Relaxed structures: Pcca BiGaO3(100) on Ibam Ba2ZnSb2(010)

2 cells of BiGaO3(100) on 2 of Ba2ZnSb2(010), with [010] along [101]; the film is strained by +2.1% and −3.2% in the plane and +1.2% along its normal. The learned potential PET-MAD placed the film on the substrate, for up to three pairs of terminations. DFT then relaxed up to 6 Å on each side of the interface, with the rest of the substrate held and the rest of the film rigid, and the same atoms of each slab alone.

The interface (32 Ba, 28 Bi, 28 Ga, 84 O, 32 Sb and 16 Zn atoms), relaxed in r2SCAN+rVV10:
220
Lattice="6.9684 7.2047 0 -6.9684 7.2047 0 0 0 60.48" pbc="T T F"
Ba 0.003 5.69 7.23
Ba -3.479 8.738 7.231
Ba 3.49 8.738 7.231
Ba 0.003 12.895 7.23
Sb 0.005 2.134 7.576
Sb -3.48 5.096 7.576
Sb 3.488 5.096 7.576
Sb 0.005 9.339 7.576
Zn -1.739 3.614 9.148
Zn 1.747 3.612 9.147
Zn -1.739 10.819 9.148
Zn 1.747 10.817 9.147
Sb 0.005 5.089 10.666
Sb -3.478 9.333 10.665
Sb 3.49 9.333 10.665
Sb 0.005 12.294 10.666
Ba 0.007 1.453 11.075
Ba -3.482 5.762 11.078
Ba 3.486 5.762 11.078
Ba 0.007 8.658 11.075
Ba 0 5.066 14.246
Ba -3.484 9.344 14.246
Ba 3.484 9.344 14.246
Ba 0 12.271 14.246
Sb 0 1.48 14.62
Sb -3.484 5.725 14.62
Sb 3.484 5.725 14.62
Sb 0 8.684 14.62
Zn -5.226 7.205 16.185
Zn -1.742 7.205 16.185
Zn 1.742 7.205 16.185
Zn 5.226 7.205 16.185
Sb 0 5.725 17.75
Sb -3.484 8.684 17.75
Sb 3.484 8.684 17.75
Sb 0 12.93 17.75
Ba 0 2.139 18.124
Ba -3.484 5.066 18.124
Ba 3.484 5.066 18.124
Ba 0 9.344 18.124
Ba 0 5.741 21.333
Ba -3.484 8.668 21.333
Ba 3.484 8.668 21.333
Ba 0 12.946 21.333
Sb 0 2.123 21.707
Sb -3.484 5.082 21.707
Sb 3.484 5.082 21.707
Sb 0 9.328 21.707
Zn -1.742 3.602 23.272
Zn 1.742 3.602 23.272
Zn -1.742 10.807 23.272
Zn 1.742 10.807 23.272
Sb 0 5.082 24.837
Sb -3.484 9.327 24.837
Sb 3.484 9.328 24.837
Sb 0 12.287 24.837
Ba 0 1.464 25.211
Ba -3.484 5.741 25.211
Ba 3.484 5.741 25.211
Ba 0 8.668 25.211
Ba 3.492 9.338 28.349
Ba -0.027 5.059 28.383
Ba -3.527 9.35 28.438
Ba -0.004 12.244 28.404
Sb -0.019 1.458 28.799
Sb -3.505 5.704 28.791
Sb 3.459 5.742 28.798
Sb -0.026 8.667 28.788
Zn 5.259 7.143 30.346
Zn -1.812 7.224 30.333
Zn 1.741 7.235 30.328
Zn -5.242 7.172 30.37
Sb 3.493 8.843 31.75
Sb -0.002 5.704 31.781
Sb -3.516 8.665 31.925
Sb -0.031 12.807 31.881
Ba 0.018 2.008 32.447
Ba 3.468 5.078 32.415
Ba -3.472 5.16 32.441
Ba -0.05 9.312 32.36
O 2.828 6.527 34.515
O -0.397 3.423 34.561
O -2.317 5.604 34.622
O 1.165 9.013 34.572
O -0.058 0.649 34.706
O 3.764 3.906 34.723
Bi 3.252 8.595 34.707
Bi -0.19 5.558 34.784
Bi 0.185 13.106 35.401
Bi -3.252 9.151 35.541
Ga 0.023 2.125 35.786
Ga 3.555 5.387 35.782
Ga -3.063 5.235 36.244
O 5.228 6.019 36.227
Ga 0.418 8.889 36.239
O 1.782 2.328 36.298
O -0.853 7.604 36.275
O 2.768 11.053 36.262
O -3.746 6.813 36.966
O -0.21 10.466 36.95
O -0.962 2.095 37.306
O 2.557 5.585 37.297
O -1.588 5.013 37.424
O 1.882 8.549 37.397
O -6.51 6.756 37.454
O -2.99 10.273 37.473
Bi 1.98 3.457 38.295
Bi -1.591 7.094 38.337
Bi 5.455 7.104 38.285
Bi 1.93 10.683 38.271
Ga -1.487 3.455 38.432
Ga 2.003 6.986 38.39
Ga -4.95 7.052 38.368
Ga -1.424 10.666 38.351
O 0.359 6.526 39.032
O 3.857 10.155 39.077
O -4.682 8.661 39.188
O -1.202 12.294 39.155
O -4.731 5.758 39.684
O -1.233 9.373 39.678
O -0.311 3.265 39.842
O 3.167 6.841 39.811
O 3.149 3.857 40.223
O -1.942 5.784 40.217
O 6.634 7.46 40.223
O 1.542 9.386 40.217
Ga -0.039 1.875 41.055
Ga -3.523 5.479 41.089
Bi 0.024 5.481 41.074
Ga 3.445 5.478 41.055
Bi -3.461 9.084 41.069
Ga -0.039 9.081 41.089
Bi 3.508 9.084 41.074
Bi 0.023 12.687 41.069
O 1.541 2.197 41.921
O 5.025 5.799 41.921
O -0.347 7.46 41.914
O 3.137 11.062 41.914
O -1.262 2.168 42.441
O 2.222 5.77 42.441
O -3.77 6.739 42.449
O -0.286 10.341 42.449
O -1.221 5.051 42.962
O 2.263 8.653 42.962
O -3.095 10.325 42.958
O 0.389 13.927 42.958
Ga -1.514 3.43 43.795
Bi 1.906 3.428 43.811
Ga -5 7.033 43.831
Bi -1.581 7.026 43.812
Ga 1.97 7.033 43.795
Bi 5.39 7.03 43.811
Ga -1.516 10.635 43.831
Bi 1.903 10.629 43.812
O 0.388 6.709 44.658
O -4.698 8.654 44.658
O 3.872 10.312 44.658
O -1.214 12.256 44.658
O -0.287 3.137 45.178
O -4.75 5.773 45.187
O 3.197 6.74 45.178
O -1.266 9.375 45.187
O 3.149 3.857 45.703
O -1.942 5.784 45.697
O 6.634 7.46 45.703
O 1.542 9.386 45.697
Ga -0.039 1.875 46.535
Ga 3.445 5.478 46.535
Bi -3.461 9.084 46.55
Bi 0.023 12.687 46.55
Ga -3.523 5.479 46.569
Bi 0.024 5.481 46.554
Ga -0.039 9.081 46.569
Bi 3.508 9.084 46.554
O 1.541 2.197 47.401
O 5.025 5.799 47.401
O -0.347 7.46 47.394
O 3.137 11.062 47.394
O -1.363 2.249 47.791
O 2.121 5.851 47.791
O -3.69 6.749 47.909
O -0.206 10.352 47.909
O -3.063 10.289 48.449
O 0.421 13.891 48.449
O -0.929 5.083 48.596
O 2.555 8.686 48.596
Ga -1.411 3.413 49.22
Ga 2.073 7.015 49.22
Bi 1.909 3.394 49.347
Ga -4.945 6.95 49.272
Bi 5.393 6.997 49.347
Ga -1.461 10.553 49.272
Bi -1.47 7.034 49.358
Bi 2.014 10.637 49.358
O -4.59 8.558 50.124
O -1.106 12.161 50.124
O -2.954 3.592 50.194
O 0.53 7.195 50.194
O -0.14 2.732 50.352
O 3.344 6.334 50.352
O -4.626 5.734 50.621
O -1.142 9.337 50.621
O 3.029 3.612 51.321
O 6.513 7.214 51.321
Ga -3.189 4.963 51.486
O -1.63 5.935 51.476
Ga 0.295 8.566 51.486
O 1.854 9.538 51.476
Ga -0.338 1.776 51.927
Ga 3.147 5.378 51.927
Bi -3.927 8.894 52.134
Bi -0.443 12.496 52.134
O -1.886 2.223 52.727
O 1.598 5.825 52.727
O 1.176 1.85 52.927
O 4.66 5.452 52.927
O -3.741 4.399 53.111
O -0.257 8.002 53.111
Bi -0.347 5.962 53.247
Bi 3.137 9.565 53.247

The strained slab of Pcca BiGaO3(100) alone (28 Bi, 28 Ga and 84 O atoms), relaxed in r2SCAN+rVV10:
140
Lattice="6.9684 7.2047 0 -6.9684 7.2047 0 0 0 32" pbc="T T F"
Bi -0.411 5.771 6.604
Bi 3.073 9.371 6.605
O -2.452 5.71 6.705
O 1.032 9.315 6.705
O -0.048 0.73 6.842
O 3.437 4.331 6.842
O -0.425 3.799 7.096
O 3.052 7.398 7.096
Bi -3.212 9.694 7.635
Bi 0.271 13.298 7.634
Ga 0.068 2.237 7.856
Ga 3.551 5.838 7.856
Ga -2.984 5.095 8.322
Ga 0.5 8.698 8.322
O 1.836 2.327 8.433
O 5.32 5.933 8.432
O -0.432 7.111 8.354
O 3.054 10.712 8.354
O -3.751 6.54 9.187
O -0.267 10.144 9.188
O -0.867 2.013 9.437
O 2.618 5.615 9.438
O -1.609 4.905 9.625
O -6.463 6.725 9.649
O 1.875 8.507 9.625
O -2.979 10.327 9.649
Bi 1.978 3.463 10.444
Bi -1.546 6.921 10.436
Bi 5.462 7.065 10.444
Bi 1.939 10.523 10.436
Ga -1.46 3.325 10.565
Ga 2.024 6.927 10.566
Ga -4.892 6.996 10.565
Ga -1.408 10.598 10.565
O 0.385 6.446 11.222
O 3.87 10.048 11.222
O -4.619 8.648 11.3
O -1.135 12.251 11.3
O -4.767 5.735 11.913
O -1.283 9.338 11.913
O -0.307 3.236 12
O 3.177 6.839 12
O 3.15 3.849 12.399
O -1.942 5.776 12.393
O 6.634 7.452 12.399
O 1.542 9.378 12.393
Ga -0.039 1.867 13.23
Bi 0.024 5.473 13.25
Ga 3.445 5.469 13.23
Bi -3.461 9.076 13.245
Bi 3.508 9.076 13.25
Bi 0.023 12.678 13.245
Ga -3.523 5.47 13.265
Ga -0.038 9.073 13.265
O 1.541 2.188 14.097
O 5.025 5.791 14.097
O -0.347 7.452 14.09
O 3.137 11.054 14.09
O -1.262 2.159 14.617
O 2.222 5.762 14.617
O -3.77 6.731 14.624
O -0.286 10.333 14.624
O -1.221 5.042 15.138
O 2.263 8.645 15.138
O -3.095 10.316 15.134
O 0.389 13.919 15.134
Ga -1.514 3.422 15.971
Bi 1.906 3.42 15.987
Ga -5 7.025 16.006
Bi -1.581 7.018 15.987
Ga 1.971 7.024 15.971
Bi 5.39 7.022 15.987
Ga -1.515 10.627 16.006
Bi 1.903 10.621 15.987
O 0.388 6.701 16.834
O -4.698 8.646 16.834
O 3.872 10.303 16.834
O -1.213 12.248 16.834
O -0.287 3.129 17.353
O -4.75 5.765 17.362
O 3.197 6.732 17.353
O -1.266 9.367 17.362
O 3.15 3.849 17.879
O -1.942 5.776 17.873
O 6.634 7.452 17.879
O 1.542 9.378 17.873
Ga -0.039 1.867 18.71
Ga -3.523 5.47 18.745
Bi 0.024 5.473 18.73
Ga 3.445 5.469 18.71
Bi -3.461 9.076 18.725
Ga -0.038 9.073 18.745
Bi 3.508 9.076 18.73
Bi 0.023 12.678 18.725
O 1.541 2.188 19.577
O 5.025 5.791 19.577
O -0.347 7.452 19.57
O 3.137 11.054 19.57
O -1.362 2.24 19.967
O 2.122 5.843 19.967
O -3.69 6.741 20.084
O -0.206 10.343 20.084
O -3.063 10.281 20.625
O 0.421 13.883 20.625
O -0.929 5.075 20.772
O 2.555 8.677 20.772
Ga -1.411 3.405 21.396
Ga -4.945 6.942 21.448
Ga 2.074 7.007 21.396
Ga -1.461 10.544 21.448
Bi 1.909 3.386 21.523
Bi -1.47 7.026 21.533
Bi 5.393 6.989 21.523
Bi 2.014 10.629 21.533
O -4.59 8.55 22.299
O -1.106 12.153 22.299
O -2.954 3.584 22.369
O 0.53 7.186 22.369
O -0.14 2.724 22.528
O 3.344 6.326 22.528
O -4.626 5.726 22.797
O -1.141 9.329 22.797
O 3.029 3.604 23.496
O 6.513 7.206 23.496
Ga -3.189 4.955 23.662
O -1.63 5.927 23.651
Ga 0.296 8.557 23.662
O 1.854 9.53 23.651
Ga -0.337 1.768 24.103
Ga 3.147 5.37 24.103
Bi -3.927 8.885 24.31
Bi -0.443 12.488 24.31
O -1.886 2.215 24.903
O 1.598 5.817 24.903
O 1.176 1.841 25.103
O 4.66 5.444 25.103
O -3.741 4.391 25.287
O -0.257 7.993 25.287
Bi -0.347 5.954 25.422
Bi 3.137 9.556 25.422
